Relaxed structures from a DFT study of one Au atom on free-standing graphene with a six-atom hole (one ring) whose 6 rim atoms each carry one F

They can include metastable forms and reference structures, such as a clean host or a free molecule. Learned potentials proposed many of the starting structures, and made any amorphous part.

A slab (AuC66F6, net moment 1 μB), relaxed in r2SCAN+rVV10:
73
Lattice="14.7285 0 0 -7.3642 12.7552 0 0 0 14" pbc="T T F"
F 1.618 0.951 5.034
F 13.123 0.94 5.066
C 2.587 1.507 5.76
C 12.161 1.5 5.796
C 2.489 2.871 6.048
C 3.701 0.736 6.108
C 12.259 2.866 6.066
C -1.221 3.582 6.081
C 1.242 3.585 6.076
C -1.218 5 6.115
C 1.24 5.002 6.119
C 11.042 0.732 6.152
C 0.011 2.944 6.223
C -2.45 5.701 6.225
C 0.011 5.704 6.161
C 2.471 5.703 6.242
C 4.919 1.444 6.295
C 9.821 1.445 6.31
C 4.923 2.86 6.311
C 9.821 2.86 6.312
C 3.702 3.571 6.259
C 11.044 3.571 6.264
C 3.694 4.99 6.32
C 11.053 4.99 6.305
C -2.447 7.113 6.317
C 0.013 7.12 6.265
C -1.215 7.824 6.311
C 1.238 7.823 6.336
C -2.445 11.356 6.333
C -3.676 12.058 6.274
C -1.217 12.07 6.333
C 6.146 0.73 6.365
C 8.596 0.731 6.381
C 7.37 1.44 6.396
C 7.372 2.859 6.396
C 6.149 3.567 6.385
C 8.595 3.568 6.381
C 6.147 4.98 6.434
C 8.598 4.981 6.42
C 4.918 5.691 6.423
C 9.827 5.694 6.396
C 2.468 7.113 6.352
C -3.67 7.815 6.446
C -1.214 9.236 6.351
C 1.241 9.238 6.39
C -2.447 9.943 6.397
C 0.011 9.944 6.351
C 0.008 11.363 6.35
C 2.462 11.363 6.419
C 1.232 12.071 6.363
C 3.683 12.074 6.4
C 7.373 5.685 6.479
C 4.917 7.105 6.516
C 9.829 7.108 6.462
C 3.691 7.812 6.508
C -3.667 9.233 6.514
C 2.467 9.945 6.486
C -4.839 11.326 6.532
C 7.373 7.099 6.587
C 8.599 7.807 6.604
C 3.691 9.228 6.617
F -5.979 11.997 6.622
F 6.032 11.961 6.608
F 0.015 1.683 6.651
C 6.146 7.802 6.651
C -4.886 9.94 6.699
C 6.14 9.196 6.938
C 8.607 9.204 6.869
C 4.903 9.915 6.852
C 4.854 11.362 6.866
C 7.388 9.755 7.284
F 7.414 10.781 8.13
Au 4.495 11.692 8.966

A slab (AuC66F6, net moment 1 μB), relaxed in r2SCAN+rVV10:
73
Lattice="14.7285 0 0 -7.3642 12.7552 0 0 0 14" pbc="T T F"
F 7.35 11.026 5.517
F 1.396 0.853 5.708
F 13.307 0.85 5.703
C 7.351 9.79 6.021
C -2.47 7.047 6.12
C -0.013 7.045 6.147
C 2.444 7.048 6.129
C -3.696 7.749 6.129
C 3.669 7.749 6.137
C -1.241 7.757 6.088
C 1.215 7.757 6.093
C -3.685 9.167 6.108
C -1.236 9.17 6.056
C 1.211 9.17 6.059
C 3.659 9.167 6.113
C -2.464 9.881 6.085
C -0.013 9.883 6.053
C 2.438 9.881 6.089
C -2.467 11.296 6.136
C -0.013 11.304 6.095
C 2.441 11.296 6.135
C 2.494 1.433 6.205
C 12.209 1.432 6.197
C -2.474 5.636 6.219
C 2.448 5.636 6.229
C 9.807 7.044 6.247
C 6.125 9.159 6.219
C 8.577 9.159 6.215
C -1.24 12.013 6.152
C 1.214 12.013 6.151
C 3.659 0.68 6.326
C 6.122 0.671 6.283
C 8.58 0.671 6.28
C 11.044 0.68 6.32
C 7.351 1.379 6.308
C 9.807 1.386 6.348
C 4.895 2.801 6.349
C 7.351 2.798 6.341
C 9.807 2.801 6.342
C 6.126 3.507 6.34
C 8.576 3.507 6.335
C 3.673 4.932 6.308
C 6.126 4.921 6.33
C 8.577 4.921 6.324
C 11.03 4.931 6.297
C -0.013 5.647 6.312
C 4.9 5.634 6.303
C 7.351 5.624 6.316
C 9.802 5.634 6.294
C 4.895 7.045 6.256
C 7.351 7.04 6.295
C 6.127 7.746 6.285
C 8.576 7.746 6.28
C -4.906 9.867 6.253
C 4.88 9.867 6.256
C -3.691 11.997 6.309
C 3.665 11.997 6.306
C 4.895 1.385 6.354
C 2.432 2.824 6.401
C 12.271 2.824 6.391
C 3.674 3.519 6.361
C 11.028 3.518 6.351
C -1.25 4.934 6.351
C 1.224 4.935 6.356
C -4.822 11.223 6.548
C 4.795 11.223 6.547
C -1.258 3.547 6.576
C 1.231 3.547 6.583
F -5.852 11.769 7.208
F 5.825 11.771 7.206
C -0.015 3.076 7.288
Au -0.019 1.264 8.133
F -0.018 3.91 8.483

A slab (AuC66F6, net moment 1 μB), relaxed in r2SCAN+rVV10:
73
Lattice="14.7285 0 0 -7.3642 12.7552 0 0 0 14" pbc="T T F"
F 14.414 0.181 4.954
Au 13.313 0.825 6.425
F 1.537 0.884 7.388
F 7.379 11.006 7.397
C 12.198 1.475 7.871
C 2.547 1.486 8.001
C 7.363 9.829 8.009
C 11.029 0.742 8.241
C 12.249 2.854 8.237
C -1.237 4.99 8.227
C 1.215 4.985 8.207
C -0.009 5.693 8.198
C 2.449 5.689 8.25
C -2.464 7.108 8.212
C -0.007 7.11 8.171
C 2.449 7.105 8.213
C -3.689 7.81 8.248
C -1.233 7.815 8.168
C 1.219 7.815 8.168
C -3.681 9.229 8.207
C -1.23 9.229 8.167
C 1.216 9.229 8.173
C 3.668 9.233 8.213
C -2.457 9.937 8.188
C -0.007 9.938 8.169
C 2.443 9.939 8.203
C -2.456 11.351 8.206
C -0.01 11.358 8.213
C 2.437 11.354 8.233
C -1.231 12.067 8.247
C 3.692 0.737 8.263
C 2.46 2.855 8.251
C -1.247 3.577 8.293
C 1.212 3.566 8.275
C -2.468 5.694 8.258
C 3.675 7.813 8.253
C 6.135 9.22 8.259
C 8.585 9.213 8.268
C -4.905 9.934 8.292
C 4.895 9.945 8.283
C -3.678 12.059 8.289
C 1.212 12.068 8.261
C 3.655 12.069 8.3
C 6.135 0.724 8.377
C 8.579 0.723 8.376
C 4.91 1.442 8.397
C 7.357 1.432 8.426
C 9.809 1.436 8.376
C 4.907 2.856 8.43
C 9.807 2.857 8.399
C 3.681 3.562 8.394
C 11.038 3.564 8.373
C 3.673 4.983 8.377
C 11.04 4.986 8.373
C 4.9 5.689 8.429
C 9.815 5.69 8.425
C 4.899 7.105 8.38
C 7.357 7.101 8.434
C 9.817 7.103 8.378
C 6.133 7.809 8.399
C 8.584 7.805 8.401
C -0.015 2.938 8.472
C 7.357 2.853 8.474
C 6.135 3.563 8.474
C 8.585 3.562 8.464
C 6.131 4.979 8.477
C 8.585 4.98 8.474
C 7.359 5.683 8.475
C -4.834 11.31 8.502
C 4.825 11.322 8.48
F -0.026 1.703 8.972
F -5.885 11.919 9.047
F 5.888 11.949 8.982
